Relaxed structures: Pm-3n W(111) on P6/mmm NbAu2(10-10)

2 cells of W(111) on 7 of NbAu2(10-10), with [10-1] along [1-21-6]; the film is strained by +1.5% and −0.3% in the plane and −0.4% along its normal. The learned potential PET-MAD placed the film on the substrate, for up to three pairs of terminations. DFT then relaxed up to 6 Å on each side of the interface, with the rest of the substrate held and the rest of the film rigid, and the same atoms of each slab alone.

The interface (Au42Nb21W64), relaxed in r2SCAN+rVV10:
127
Lattice="-5.467 4.6504 0 -8.2005 -9.3007 0 0 0 35.84" pbc="T T F"
Au -12.29 -4.65 6.674
Au -9.557 -4.65 6.674
Au -6.823 -4.65 6.674
Au -9.557 0.001 6.674
Au -6.823 0.001 6.674
Au -4.09 0.001 6.674
Au -1.356 0.001 6.674
Au -9.562 -6.976 8.037
Au -6.829 -6.976 8.037
Au -9.562 -2.325 8.037
Au -6.829 -2.325 8.037
Au -4.096 -2.325 8.037
Au -6.829 2.325 8.037
Au -4.096 2.325 8.037
Nb -8.196 -9.296 9.32
Nb -10.929 -4.646 9.32
Nb -8.196 -4.646 9.32
Nb -5.462 -4.646 9.32
Nb -8.196 0.005 9.32
Nb -5.462 0.005 9.32
Nb -2.729 0.005 9.32
Au -9.568 -6.975 10.711
Au -6.835 -6.975 10.711
Au -9.568 -2.324 10.711
Au -6.835 -2.324 10.711
Au -4.101 -2.324 10.711
Au -6.835 2.326 10.711
Au -4.101 2.326 10.711
Au -12.301 -4.65 12.001
Au -9.567 -4.65 12.001
Au -6.834 -4.65 12.001
Au -4.1 -4.65 12.001
Au -6.834 0 12.001
Au -4.1 0 12.001
Au -1.367 0 12.001
Nb -10.907 -6.978 13.236
Nb -11.025 -2.265 13.214
Nb -8.154 -2.338 13.311
Nb -8.179 -6.998 13.384
Nb -2.683 -2.364 13.427
Nb -5.45 2.341 13.363
Nb -5.502 -2.383 13.466
Au -12.068 -4.512 14.634
Au -4.214 -4.716 14.746
Au -6.966 -4.647 14.657
Au -4.122 -0.236 14.704
Au -6.945 -0.111 14.682
Au -1.36 0.188 14.826
Au -9.521 -5.453 15.381
Au -9.8 -2.692 15.517
Au -3.564 2.164 15.798
Au -6.591 2.329 15.975
Au -7.103 -6.764 16.346
Au -7.144 -2.56 16.324
Au -4.041 -2.509 16.326
Nb -13.156 -4.642 17.094
Nb -5.726 -0.332 17.107
Nb -8.422 -0.244 17.467
Nb -5.73 -4.622 17.63
Nb -9.656 -7.101 17.721
Nb -2.87 -0.296 17.705
Au -9.998 -2.858 18.087
Nb -4.623 2.289 18.197
W -8.307 -4.867 18.398
W -7.249 2.012 18.629
W -4.413 -2.889 19.247
W -7.379 -2.168 19.187
W -6.83 -6.983 19.259
W -11.242 -5.253 19.363
W -0.648 0.087 19.424
W -5.191 -0.003 19.55
W -9.823 -0.946 19.983
W -2.922 1.38 20.131
W -6.762 -4.208 20.625
W -8.79 -6.532 20.734
W -9.782 -3.697 20.743
W -2.985 -1.399 20.784
W -7.455 0.365 20.752
W -5.444 2.718 20.841
W -12.529 -4.049 21.472
W -5.725 -1.77 21.493
W -6.043 -6.157 22.137
W -10.828 -6.173 22.231
W -4.018 -3.884 22.185
W -8.449 -2.128 22.187
W -1.609 0.203 22.231
W -4.676 0.767 22.241
W -8.434 -4.824 22.911
W -7.092 2.118 22.951
W -8.432 -7.539 23.637
W -10.845 -3.469 23.631
W -6.067 -3.491 23.637
W -7.078 -0.592 23.645
W -4.015 -1.177 23.669
W -4.688 3.5 23.662
W -9.808 -0.97 24.372
W -2.974 1.355 24.372
W -7.077 -6.013 25.115
W -10.147 -5.428 25.11
W -8.094 -3.11 25.11
W -3.313 -3.103 25.11
W -1.26 -0.785 25.11
W -5.711 0.963 25.115
W -12.534 -4.073 25.84
W -5.7 -1.748 25.84
W -9.475 -7.417 26.531
W -5.648 -4.459 26.524
W -10.168 -2.67 26.534
W -8.108 -0.441 26.531
W -3.334 -0.345 26.534
W -4.282 2.517 26.524
W -8.433 -4.846 27.189
W -7.066 2.13 27.189
W -6.798 -7.008 28.004
W -11.153 -5.164 28.006
W -4.319 -2.839 28.006
W -7.337 -2.387 28.018
W -0.503 -0.062 28.018
W -5.431 -0.033 28.004
W -9.758 -0.965 28.736
W -2.924 1.36 28.736
W -9.004 -6.402 29.229
W -6.708 -4.596 29.208
W -9.516 -3.558 29.214
W -2.682 -1.232 29.214
W -7.637 0.574 29.229
W -5.341 2.38 29.208

The strained slab of Pm-3n W(111) alone (W64), relaxed in r2SCAN+rVV10:
64
Lattice="-5.467 4.6504 0 -8.2005 -9.3007 0 0 0 24" pbc="T T F"
W -8.493 -4.814 6.792
W -7.127 2.161 6.792
W -7.518 -2.084 7.394
W -0.684 0.241 7.394
W -6.635 -6.995 7.456
W -11.487 -5.276 7.454
W -4.654 -2.95 7.454
W -5.268 -0.019 7.456
W -9.873 -0.952 7.991
W -3.039 1.373 7.991
W -9.887 -3.72 8.641
W -3.053 -1.395 8.641
W -8.819 -6.559 8.663
W -6.86 -4.204 8.652
W -7.452 0.417 8.663
W -5.493 2.771 8.652
W -12.617 -4.054 9.489
W -5.783 -1.729 9.489
W -10.889 -6.2 10.168
W -6.109 -6.155 10.16
W -4.056 -3.875 10.168
W -8.539 -2.124 10.162
W -1.705 0.201 10.162
W -4.742 0.82 10.16
W -8.513 -4.832 10.882
W -7.146 2.144 10.882
W -8.5 -7.539 11.595
W -10.895 -3.487 11.601
W -6.132 -3.479 11.602
W -4.061 -1.162 11.601
W -7.133 -0.563 11.595
W -4.765 3.497 11.602
W -9.872 -0.965 12.325
W -3.038 1.361 12.325
W -7.142 -6.007 13.067
W -10.211 -5.422 13.063
W -8.158 -3.104 13.063
W -3.377 -3.097 13.063
W -1.324 -0.779 13.063
W -5.775 0.968 13.067
W -12.598 -4.068 13.792
W -5.765 -1.743 13.792
W -9.539 -7.411 14.484
W -5.713 -4.454 14.477
W -10.232 -2.664 14.487
W -8.172 -0.436 14.484
W -3.399 -0.339 14.487
W -4.346 2.522 14.477
W -8.497 -4.84 15.142
W -7.131 2.135 15.142
W -6.862 -7.003 15.957
W -11.217 -5.159 15.959
W -4.383 -2.834 15.959
W -7.401 -2.382 15.971
W -0.567 -0.056 15.971
W -5.495 -0.027 15.957
W -9.822 -0.96 16.689
W -2.988 1.366 16.689
W -9.068 -6.396 17.182
W -6.772 -4.59 17.161
W -9.58 -3.552 17.167
W -2.747 -1.227 17.167
W -7.701 0.579 17.182
W -5.405 2.385 17.161

The interface (Au42Nb21W64), relaxed in r2SCAN+rVV10:
127
Lattice="-5.467 4.6504 0 -8.2005 -9.3007 0 0 0 35.84" pbc="T T F"
Au -12.29 -4.65 6.546
Au -9.557 -4.65 6.546
Au -6.823 -4.65 6.546
Au -9.557 0.001 6.546
Au -6.823 0.001 6.546
Au -4.09 0.001 6.546
Au -1.356 0.001 6.546
Au -9.562 -6.976 7.909
Au -6.829 -6.976 7.909
Au -9.562 -2.325 7.909
Au -6.829 -2.325 7.909
Au -4.096 -2.325 7.909
Au -6.829 2.325 7.909
Au -4.096 2.325 7.909
Nb -8.196 -9.296 9.192
Nb -10.929 -4.646 9.192
Nb -8.196 -4.646 9.192
Nb -5.462 -4.646 9.192
Nb -8.196 0.005 9.192
Nb -5.462 0.005 9.192
Nb -2.729 0.005 9.192
Au -9.568 -6.975 10.583
Au -6.835 -6.975 10.583
Au -9.568 -2.324 10.583
Au -6.835 -2.324 10.583
Au -4.101 -2.324 10.583
Au -6.835 2.326 10.583
Au -4.101 2.326 10.583
Au -12.301 -4.65 11.873
Au -9.567 -4.65 11.873
Au -6.834 -4.65 11.873
Au -4.1 -4.65 11.873
Au -6.834 0 11.873
Au -4.1 0 11.873
Au -1.367 0 11.873
Nb -8.147 -6.968 13.12
Nb -8.236 -2.345 13.133
Nb -2.823 -2.342 13.106
Nb -5.415 2.313 13.109
Nb -10.886 -6.899 13.282
Nb -5.512 -2.346 13.325
Nb -10.988 -2.326 13.421
Au -6.942 0.127 14.468
Au -4.048 0.306 14.504
Au -12.34 -4.726 14.585
Au -6.875 -4.745 14.716
Au -4.181 -4.659 14.733
Au -9.583 -4.583 14.694
Au -1.442 -0.512 14.653
Au -9.013 -7.458 15.618
Au -7.591 -2.203 15.733
Au -3.576 -2.055 15.723
Au -5.589 2.091 15.918
Au -6.454 -7.22 16.389
Nb -5.552 -0.595 16.673
Nb -5.634 -3.546 17.246
Nb -3.073 1.108 17.207
Au -9.754 -5.636 17.302
Nb -12.589 -5.265 17.333
Au -9.69 -1.409 17.344
Nb -7.943 0.829 17.298
Nb -1.605 -1.13 17.81
Nb -8.224 -3.629 17.952
W -8.737 -7.865 18.698
W -5.214 1.352 18.733
W -6.473 -5.717 18.843
W -4.235 -1.693 18.751
W -7.208 -1.041 18.817
W -11.157 -3.85 18.866
W -11.047 -6.567 19.494
W -4.185 -4.365 19.526
W -2.878 -0.036 20.149
W -8.609 -5.289 20.214
W -6.574 -2.996 20.217
W -9.637 -2.419 20.224
W -7.283 1.723 20.154
W -5.317 4.053 20.165
W -6.959 -7.426 20.935
W -5.56 -0.424 20.925
W -9.702 -7.799 21.639
W -4.568 2.102 21.628
W -10.701 -4.912 21.656
W -5.893 -4.925 21.671
W -3.862 -2.568 21.651
W -8.278 -0.834 21.666
W -8.294 -3.555 22.377
W -1.488 -1.208 22.358
W -8.302 -6.262 23.085
W -12.763 -4.52 23.085
W -10.687 -2.2 23.111
W -5.906 -2.193 23.092
W -3.873 0.146 23.091
W -6.935 0.728 23.096
W -11.041 -6.651 23.816
W -4.196 -4.326 23.824
W -6.936 -4.714 24.559
W -10 -4.138 24.55
W -7.956 -1.821 24.554
W -3.167 -1.813 24.55
W -1.122 0.505 24.554
W -5.569 2.262 24.559
W -6.926 -7.431 25.261
W -5.559 -0.455 25.261
W -9.327 -6.102 25.985
W -12.358 -5.495 25.977
W -5.524 -3.17 25.977
W -10.011 -1.393 25.983
W -7.96 0.874 25.985
W -3.178 0.932 25.983
W -8.294 -3.553 26.663
W -1.46 -1.228 26.663
W -8.576 -8.051 27.48
W -6.627 -5.704 27.473
W -11.024 -3.89 27.477
W -4.191 -1.565 27.477
W -7.209 -1.076 27.48
W -5.26 1.271 27.473
W -10.997 -6.666 28.167
W -4.164 -4.341 28.167
W -8.764 -5.168 28.735
W -6.538 -3.181 28.74
W -9.442 -2.362 28.738
W -2.608 -0.037 28.738
W -7.397 1.808 28.735
W -5.171 3.795 28.74
W -6.913 -7.437 29.332
W -5.547 -0.462 29.332

The strained slab of Pm-3n W(111) alone (W64), relaxed in r2SCAN+rVV10:
64
Lattice="-5.467 4.6504 0 -8.2005 -9.3007 0 0 0 24" pbc="T T F"
W -8.664 -7.729 6.834
W -6.337 -5.921 6.843
W -7.288 -0.751 6.831
W -4.97 1.044 6.842
W -11.346 -4.149 6.855
W -4.512 -1.829 6.855
W -11.065 -6.724 7.387
W -4.224 -4.4 7.387
W -8.568 -5.332 8.047
W -6.676 -2.976 8.019
W -9.686 -2.538 8.037
W -2.853 -0.211 8.037
W -7.201 1.646 8.049
W -5.313 4.001 8.023
W -6.952 -7.494 8.866
W -5.584 -0.518 8.869
W -9.724 -7.896 9.538
W -10.675 -5.009 9.512
W -5.909 -4.928 9.528
W -3.841 -2.683 9.514
W -8.357 -0.922 9.538
W -4.544 2.048 9.529
W -8.306 -3.625 10.227
W -1.474 -1.299 10.228
W -8.311 -6.33 10.965
W -12.746 -4.601 10.969
W -10.687 -2.263 10.958
W -5.912 -2.277 10.969
W -3.854 0.063 10.959
W -6.945 0.644 10.965
W -11.037 -6.726 11.697
W -4.204 -4.401 11.697
W -6.939 -4.792 12.429
W -10.003 -4.216 12.42
W -7.959 -1.899 12.424
W -3.17 -1.891 12.42
W -1.125 0.426 12.424
W -5.572 2.184 12.429
W -6.929 -7.509 13.131
W -5.562 -0.533 13.131
W -12.361 -5.573 13.848
W -5.527 -3.248 13.848
W -9.329 -6.18 13.856
W -10.014 -1.471 13.853
W -7.963 0.796 13.856
W -3.18 0.854 13.853
W -8.296 -3.631 14.534
W -1.463 -1.306 14.534
W -6.63 -5.782 15.344
W -11.027 -3.968 15.347
W -4.194 -1.643 15.347
W -5.263 1.193 15.344
W -8.579 -8.129 15.351
W -7.212 -1.154 15.351
W -11 -6.744 16.037
W -4.167 -4.419 16.037
W -8.767 -5.246 16.606
W -6.541 -3.259 16.61
W -9.444 -2.44 16.608
W -2.611 -0.115 16.608
W -7.4 1.73 16.606
W -5.174 3.716 16.61
W -6.916 -7.516 17.202
W -5.55 -0.54 17.202

The interface (Au42Nb21W64), relaxed in r2SCAN+rVV10:
127
Lattice="-5.467 4.6504 0 -8.2005 -9.3007 0 0 0 35.84" pbc="T T F"
Au -9.563 -6.98 6.702
Au -6.829 -6.98 6.702
Au -9.563 -2.33 6.702
Au -6.829 -2.33 6.702
Au -4.096 -2.33 6.702
Au -6.829 2.32 6.702
Au -4.096 2.32 6.702
Nb -10.933 -4.651 8.074
Nb -8.2 -4.651 8.074
Nb -5.466 -4.651 8.074
Nb -8.2 -0.001 8.074
Nb -5.466 -0.001 8.074
Nb -2.733 -0.001 8.074
Nb -5.466 4.649 8.074
Au -9.564 -6.977 9.417
Au -6.83 -6.977 9.417
Au -9.564 -2.327 9.417
Au -6.83 -2.327 9.417
Au -4.097 -2.327 9.417
Au -6.83 2.323 9.417
Au -4.097 2.323 9.417
Au -12.3 -4.652 10.736
Au -9.567 -4.652 10.736
Au -6.833 -4.652 10.736
Au -9.567 -0.002 10.736
Au -6.833 -0.002 10.736
Au -4.1 -0.002 10.736
Au -1.366 -0.002 10.736
Nb -8.2 -6.976 12.072
Nb -10.934 -2.325 12.072
Nb -8.2 -2.325 12.072
Nb -5.467 -2.325 12.072
Nb -2.733 -2.325 12.072
Nb -5.467 2.325 12.072
Nb -2.734 2.325 12.072
Au -12.255 -4.702 13.419
Au -9.613 -0.07 13.408
Au -1.334 0.038 13.378
Au -4.14 0.064 13.391
Au -9.537 -4.669 13.463
Au -6.855 -4.393 13.509
Au -6.864 -0.182 13.487
Au -6.787 -6.906 14.527
Au -4.179 -2.308 14.634
Au -6.833 2.295 14.6
Au -9.491 -7.02 14.881
Au -9.514 -2.356 14.904
Au -4.043 2.33 14.887
Au -6.84 -2.258 15.384
Nb -2.721 -0.043 15.873
Nb -8.423 0.212 16.003
Nb -5.384 4.545 16.001
Nb -10.757 -4.808 16.138
Nb -5.56 -4.736 16.119
Nb -5.435 0.255 16.183
Nb -8.194 -4.874 16.35
Au -6.684 -7.321 17.108
Au -6.84 2.442 17.244
Au -4.616 -2.251 17.326
Au -9.474 -2.674 17.686
Au -9.364 -7.557 17.752
Au -3.834 2.778 17.844
Au -7.224 -0.944 18.096
W -3.127 -0.024 18.445
W -4.459 -4.769 18.6
W -9.63 -5.106 19.125
W -6.854 -5.944 19.244
W -5.509 0.899 19.23
W -7.306 -3.368 19.251
W -2.834 -2.813 19.393
W -6.021 3.921 19.355
W -11.987 -3.965 19.655
W -5.215 -1.698 19.998
W -8.999 -7.271 20.584
W -9.6 -2.614 20.563
W -3.872 2.473 20.617
W -7.716 -0.292 20.742
W -5.296 -4.434 20.939
W -2.741 -0.352 20.877
W -8.023 -4.79 21.451
W -6.537 2.189 21.478
W -6.244 -6.97 22.046
W -10.726 -5.164 22.018
W -8.204 -9.197 22.083
W -6.943 -2.248 22.137
W -3.85 -2.83 22.205
W -4.895 0.029 22.159
W -2.451 1.448 22.838
W -9.325 -0.944 22.89
W -8.279 -6.531 23.57
W -6.275 -4.216 23.594
W -9.339 -3.648 23.562
W -2.441 -1.294 23.599
W -6.936 0.438 23.593
W -4.849 2.78 23.566
W -12.043 -4.014 24.299
W -5.209 -1.689 24.299
W -10.329 -6.154 25.037
W -5.548 -6.147 25.037
W -3.495 -3.829 25.037
W -7.946 -2.082 25.041
W -1.112 0.244 25.041
W -4.182 0.829 25.037
W -7.936 -4.793 25.766
W -6.569 2.183 25.766
W -7.884 -7.503 26.451
W -12.403 -5.714 26.461
W -10.344 -3.485 26.458
W -5.57 -3.389 26.461
W -3.51 -1.16 26.458
W -6.517 -0.528 26.451
W -9.302 -0.915 27.116
W -2.468 1.41 27.116
W -6.554 -5.883 27.933
W -9.572 -5.431 27.945
W -7.666 -3.077 27.931
W -2.738 -3.106 27.945
W -0.833 -0.752 27.931
W -5.187 1.092 27.933
W -11.993 -4.01 28.663
W -5.159 -1.684 28.663
W -8.943 -7.64 29.135
W -4.918 -4.277 29.141
W -7.576 -0.665 29.135
W -3.551 2.699 29.141
W -9.872 -2.47 29.156
W -3.039 -0.145 29.156
